Relaxed crystal structures

MnPt2Cu (P4/mmm), relaxed in r2SCAN:
{"group": "P4/mmm", "cell": {"a": 2.801, "c": 7.169}, "sites": [["Mn", "1a", 0, 0, 0], ["Cu", "1b", 0, 0, 0.5], ["Pt", "2h", 0.5, 0.5, 0.2558]]}

MnIrPtZn (P4mm), relaxed in r2SCAN:
{"group": "P4mm", "cell": {"a": 2.795, "c": 7.176}, "sites": [["Mn", "1a", 0, 0, 0], ["Ir", "1b", 0.5, 0.5, 0.2416], ["Zn", "1a", 0, 0, 0.4895], ["Pt", "1b", 0.5, 0.5, 0.7403]]}

MnIr3Pt2Cu2 (P4mm), relaxed in r2SCAN:
{"group": "P4mm", "cell": {"a": 2.737, "c": 14.703}, "sites": [["Mn", "1a", 0, 0, 0], ["Ir", "1b", 0.5, 0.5, 0.1282], ["Ir", "1a", 0, 0, 0.2576], ["Ir", "1b", 0.5, 0.5, 0.3834], ["Cu", "1a", 0, 0, 0.5059], ["Pt", "1b", 0.5, 0.5, 0.6276], ["Cu", "1a", 0, 0, 0.7494], ["Pt", "1b", 0.5, 0.5, 0.8736]]}

Mn2IrPt2Cu3 (P4/mmm), relaxed in r2SCAN:
{"group": "P4/mmm", "cell": {"a": 2.788, "c": 13.683}, "sites": [["Ir", "1a", 0, 0, 0], ["Mn", "2h", 0.5, 0.5, 0.1311], ["Pt", "2g", 0, 0, 0.2652], ["Cu", "2h", 0.5, 0.5, 0.3924], ["Cu", "1b", 0, 0, 0.5]]}

MnPt2Cu (P4/mmm), relaxed in r2SCAN:
{"group": "P4/mmm", "cell": {"a": 2.806, "c": 14.282}, "sites": [["Pt", "1a", 0, 0, 0], ["Mn", "2h", 0.5, 0.5, 0.1312], ["Pt", "2g", 0, 0, 0.2572], ["Cu", "2h", 0.5, 0.5, 0.3804], ["Pt", "1b", 0, 0, 0.5]]}

Mn2OsPt3Zn2 (P4/mmm), relaxed in r2SCAN:
{"group": "P4/mmm", "cell": {"a": 2.8, "c": 14.36}, "sites": [["Os", "1a", 0, 0, 0], ["Mn", "2h", 0.5, 0.5, 0.124], ["Pt", "2g", 0, 0, 0.2515], ["Zn", "2h", 0.5, 0.5, 0.3765], ["Pt", "1b", 0, 0, 0.5]]}

MnIr3Pt2Cu2 (P4/mmm), relaxed in r2SCAN:
{"group": "P4/mmm", "cell": {"a": 2.743, "c": 14.665}, "sites": [["Mn", "1a", 0, 0, 0], ["Pt", "2h", 0.5, 0.5, 0.1279], ["Cu", "2g", 0, 0, 0.2514], ["Ir", "2h", 0.5, 0.5, 0.3733], ["Ir", "1b", 0, 0, 0.5]]}

Mn2Pt5Zn (P4mm), relaxed in r2SCAN:
{"group": "P4mm", "cell": {"a": 2.808, "c": 14.905}, "sites": [["Pt", "1a", 0, 0, 0], ["Mn", "1b", 0.5, 0.5, 0.1244], ["Pt", "1a", 0, 0, 0.2472], ["Zn", "1b", 0.5, 0.5, 0.3679], ["Pt", "1a", 0, 0, 0.4833], ["Pt", "1b", 0.5, 0.5, 0.6183], ["Pt", "1a", 0, 0, 0.7541], ["Mn", "1b", 0.5, 0.5, 0.8741]]}

MnIrPtZn (P4mm), relaxed in r2SCAN:
{"group": "P4mm", "cell": {"a": 2.807, "c": 14.162}, "sites": [["Ir", "1a", 0, 0, 0], ["Mn", "1b", 0.5, 0.5, 0.1232], ["Ir", "1a", 0, 0, 0.2421], ["Zn", "1b", 0.5, 0.5, 0.3672], ["Pt", "1a", 0, 0, 0.493], ["Zn", "1b", 0.5, 0.5, 0.6176], ["Pt", "1a", 0, 0, 0.7431], ["Mn", "1b", 0.5, 0.5, 0.8735]]}

Mn2RuPt3Zn2 (P4/mmm), relaxed in r2SCAN:
{"group": "P4/mmm", "cell": {"a": 2.836, "c": 14.183}, "sites": [["Pt", "1a", 0, 0, 0], ["Mn", "2h", 0.5, 0.5, 0.1301], ["Pt", "2g", 0, 0, 0.2576], ["Zn", "2h", 0.5, 0.5, 0.3808], ["Ru", "1b", 0, 0, 0.5]]}

Mn2Pt5Zn (P4/mmm), relaxed in r2SCAN:
{"group": "P4/mmm", "cell": {"a": 2.807, "c": 14.9}, "sites": [["Pt", "1a", 0, 0, 0], ["Mn", "2h", 0.5, 0.5, 0.1255], ["Pt", "2g", 0, 0, 0.2452], ["Pt", "2h", 0.5, 0.5, 0.3828], ["Zn", "1b", 0, 0, 0.5]]}
